Relaxed crystal structures

Tm2Cu3Be (P63/mmc), relaxed in r2SCAN:
{"group": "P6_3/mmc", "cell": {"a": 5.164, "c": 8.097}, "sites": [["Tm", "4f", "1/3", "2/3", 0.052], ["Be", "2a", 0, 0, 0], ["Cu", "6h", 0.8383, 0.6766, 0.25]]}

TmCuAl (Cmcm), relaxed in r2SCAN:
{"group": "Cmcm", "cell": {"a": 5.363, "b": 9.219, "c": 8.564}, "sites": [["Tm", "8f", 0, 0.3367, 0.0608], ["Al", "4a", 0, 0, 0], ["Al", "4c", 0, 0.823, 0.25], ["Cu", "8g", 0.2508, 0.0837, 0.25]]}

Tm5CuSi2 (Cmcm), relaxed in r2SCAN:
{"group": "Cmcm", "cell": {"a": 14.644, "b": 8.108, "c": 6.257}, "sites": [["Tm", "8e", 0.3276, 0, 0], ["Tm", "4c", 0, 0.2584, 0.25], ["Tm", "8g", 0.1203, 0.8741, 0.25], ["Cu", "4c", 0, 0.5998, 0.25], ["Si", "8g", 0.3038, 0.6954, 0.25]]}

Tm2Ir3Cu (R-3m), relaxed in r2SCAN:
{"group": "R-3m", "cell": {"a": 5.374, "c": 12.158}, "sites": [["Tm", "6c", 0, 0, 0.3739], ["Cu", "3a", 0, 0, 0], ["Ir", "9d", 0.5, 0, 0.5]]}

Tm2Ir3Cu (P63/mmc), relaxed in r2SCAN:
{"group": "P6_3/mmc", "cell": {"a": 5.367, "c": 8.163}, "sites": [["Tm", "4f", "1/3", "2/3", 0.0639], ["Cu", "2a", 0, 0, 0], ["Ir", "6h", 0.8318, 0.6636, 0.25]]}

Tm5CuTl2 (I4/mcm), relaxed in r2SCAN:
{"group": "I4/mcm", "cell": {"a": 11.726, "c": 5.959}, "sites": [["Tm", "4b", 0, 0.5, 0.25], ["Tm", "16k", 0.0786, 0.2033, 0], ["Cu", "4a", 0, 0, 0.25], ["Tl", "8h", 0.1605, 0.6605, 0]]}

Tm5CuHg2 (I4/mcm), relaxed in r2SCAN:
{"group": "I4/mcm", "cell": {"a": 11.568, "c": 5.9}, "sites": [["Tm", "4b", 0, 0.5, 0.25], ["Tm", "16k", 0.0793, 0.2037, 0], ["Cu", "4a", 0, 0, 0.25], ["Hg", "8h", 0.161, 0.661, 0]]}

Tm2Rh3Cu (R-3m), relaxed in r2SCAN:
{"group": "R-3m", "cell": {"a": 5.367, "c": 12.061}, "sites": [["Tm", "6c", 0, 0, 0.3716], ["Cu", "3a", 0, 0, 0], ["Rh", "9d", 0.5, 0, 0.5]]}

Tm2Ir3Cu (R-3m), relaxed in PBEsol:
{"group": "R-3m", "cell": {"a": 5.335, "c": 12.124}, "sites": [["Tm", "6c", 0, 0, 0.3742], ["Cu", "3a", 0, 0, 0], ["Ir", "9d", 0.5, 0, 0.5]]}

Tm2Ir3Cu (Cm), relaxed in r2SCAN:
{"group": "Cm", "cell": {"a": 9.027, "b": 5.382, "c": 8.969, "beta": 110.99}, "sites": [["Tm", "2a", 0, 0, 0], ["Tm", "2a", 0.1228, 0, 0.3783], ["Tm", "2a", 0.4961, 0, 0.5025], ["Tm", "2a", 0.6229, 0, 0.8762], ["Ir", "2a", 0.0594, 0, 0.6919], ["Ir", "2a", 0.315, 0, 0.9387], ["Ir", "4b", 0.3084, 0.2534, 0.6814], ["Ir", "4b", 0.3165, 0.2533, 0.1907], ["Cu", "2a", 0.5684, 0, 0.1918], ["Cu", "2a", 0.8096, 0, 0.435]]}
